Relaxed structures: R-3m Ba3V2O8(0001) on R-3m Sr3V2O8(0001)

1 cell of Ba3V2O8(0001) on 1 of Sr3V2O8(0001), with [2-1-10] along [1-210]; the film is strained by −3.0% and −3.0% in the plane and +2.5% along its normal. The learned potential PET-MAD placed the film on the substrate, for up to three pairs of terminations. DFT then relaxed up to 6 Å on each side of the interface, with the rest of the substrate held and the rest of the film rigid, and the same atoms of each slab alone.

The interface (9 Ba, 48 O, 9 Sr and 12 V atoms), relaxed in r2SCAN+rVV10:
78
Lattice="5.5787 0 0 -2.7894 4.8313 0 0 0 53.76" pbc="T T F"
Sr 5.482 0.011 6.866
O 2.416 0.122 7.108
O 4.235 2.178 7.295
O 1.511 2.726 7.495
V 2.739 1.606 7.879
O -2.598 4.674 9.146
Sr -0.165 3.414 9.284
O 2.885 1.289 9.552
V 5.573 0.002 10.824
O -0.07 1.635 11.319
O 1.397 3.991 11.356
O -1.423 4.078 11.491
Sr 2.789 1.61 11.964
Sr 0 3.221 13.384
O 1.395 0.806 13.982
O 4.183 0.806 13.982
O 2.789 3.22 13.982
V 0 0 14.567
O 0 3.221 15.794
Sr 2.789 1.61 16.03
O 0 0 16.265
V 0 3.221 17.492
O 2.789 0.001 18.077
O 1.395 2.415 18.077
O 4.183 2.415 18.077
Sr 0 0 18.675
Sr 2.789 1.61 20.096
O 0.008 1.629 20.632
O -1.403 4.013 20.696
O 1.392 4.045 20.754
V -0.008 3.212 21.277
O 2.655 1.468 22.49
Sr 0.07 0.123 22.729
O -0.079 3.064 22.966
V 2.77 1.605 24.174
O 4.076 0.661 24.743
O 2.962 3.224 24.689
O 1.325 0.977 24.83
Sr -0.021 3.227 25.376
Ba 2.763 4.824 26.937
O 2.751 0.014 27.494
O 1.392 2.422 27.497
O 4.151 2.393 27.477
V 2.767 1.609 28.098
O 5.563 0.003 29.577
Ba -0.028 3.217 29.695
O 2.779 1.614 29.804
V 5.557 0 31.278
O -0.128 1.577 31.899
O 1.454 3.95 31.898
O -1.393 4.133 31.898
Ba 2.767 1.61 32.488
Ba -0.022 3.221 34.177
O 4.14 0.701 34.766
O 1.296 0.875 34.767
O 2.868 3.253 34.769
V 5.557 0 35.396
O -0.022 3.221 36.832
Ba 2.767 1.609 36.971
O 5.556 0.001 37.109
V -0.022 3.22 38.545
O -1.335 2.34 39.174
O 1.397 2.522 39.174
O -0.128 4.798 39.175
Ba 5.557 0 39.764
Ba 2.768 1.61 41.453
O 0.079 1.642 42.045
O -1.439 3.922 42.042
O 1.296 4.096 42.042
V -0.022 3.221 42.661
O 2.785 1.608 44.066
Ba 2.761 4.828 44.272
O -0.015 3.221 44.378
V 2.77 1.609 45.783
O 1.392 0.834 46.398
O 4.127 0.808 46.412
O 2.78 3.188 46.406
Ba -0.02 3.22 46.897

The strained slab of R-3m Ba3V2O8(0001) alone (9 Ba, 24 O and 6 V atoms), relaxed in r2SCAN+rVV10:
39
Lattice="5.5787 0 0 -2.7894 4.8313 0 0 0 33.6" pbc="T T F"
Ba 2.769 4.829 6.881
O 2.76 0.03 7.344
O 4.14 2.392 7.35
O 1.404 2.406 7.353
V 2.769 1.608 7.975
O 2.77 4.826 9.392
Ba -0.023 3.224 9.511
O 2.772 1.6 9.691
V 2.768 4.83 11.11
O -0.127 1.577 11.728
O 1.455 3.95 11.727
O -1.392 4.132 11.728
Ba 2.768 1.609 12.318
Ba -0.021 3.22 14.007
O 4.141 0.701 14.595
O 1.297 0.874 14.596
O 2.869 3.252 14.598
V 2.768 4.831 15.225
O -0.021 3.22 16.662
Ba 2.768 1.609 16.801
O 5.557 0 16.938
V -0.021 3.22 18.374
O -1.334 2.339 19.003
O 1.398 2.522 19.004
O -0.127 4.797 19.004
Ba 2.768 4.83 19.593
Ba 2.768 1.609 21.282
O 0.08 1.642 21.874
O -1.438 3.921 21.871
O 1.297 4.095 21.872
V -0.021 3.221 22.49
O 2.786 1.608 23.895
Ba 2.762 4.827 24.102
O -0.015 3.221 24.207
V 2.771 1.609 25.612
O 1.393 0.833 26.227
O 4.128 0.807 26.241
O 2.781 3.187 26.235
Ba -0.019 3.219 26.726
